Relaxed surfaces of CRe7N2 (P-6m2)

Miller indices refer to the conventional cell with roughly a = 2.8 Å, c = 18.0 Å. A slab's termination, or an adsorbate's site, needn't be the most stable one. Unless it was free, the lattice is the bulk crystal's, which may come from another functional.

A (0001) slab with N2Re6 beyond the crystal's formula (C2N6Re20), relaxed in r2SCAN:
28
Lattice="2.805 0 0 0 4.8584 0 0 0 39.4415" pbc="T T F"
N 1.403 3.933 7.434
Re 0 0.045 8.462
Re 1.403 2.387 8.553
Re 1.403 4.047 10.621
Re 0 1.653 10.701
Re 0 0.008 12.883
Re 1.403 2.442 12.89
N 0 1.614 14.144
N 1.403 4.056 14.14
Re 0 1.626 16.169
Re 1.403 4.058 16.171
Re 1.403 0.817 18.321
Re 0 3.249 18.321
C 0 1.629 19.721
C 1.403 4.058 19.721
Re 1.403 0.817 21.12
Re 0 3.249 21.121
Re 0 1.626 23.272
Re 1.403 4.058 23.27
N 0 1.614 25.297
N 1.403 4.056 25.302
Re 0 0.008 26.559
Re 1.403 2.442 26.551
Re 0 1.653 28.74
Re 1.403 4.047 28.82
Re 1.403 2.387 30.889
Re 0 0.045 30.98
N 1.403 3.933 32.007

A (0001) slab with N2Re3 beyond the crystal's formula (CN4Re10), relaxed in r2SCAN:
15
Lattice="2.805 0 0 -1.4025 2.4292 0 0 0 39.4415" pbc="T T F"
N 0 1.619 7.377
Re 0 0 8.483
Re 0 1.619 10.708
Re 0 0 12.896
N 0 1.619 14.148
Re 0 1.619 16.169
Re 1.403 0.81 18.321
C 0 1.619 19.721
Re 1.403 0.81 21.121
Re 0 1.619 23.272
N 0 1.619 25.293
Re 0 0 26.546
Re 0 1.619 28.733
Re 0 0 30.959
N 0 1.619 32.065
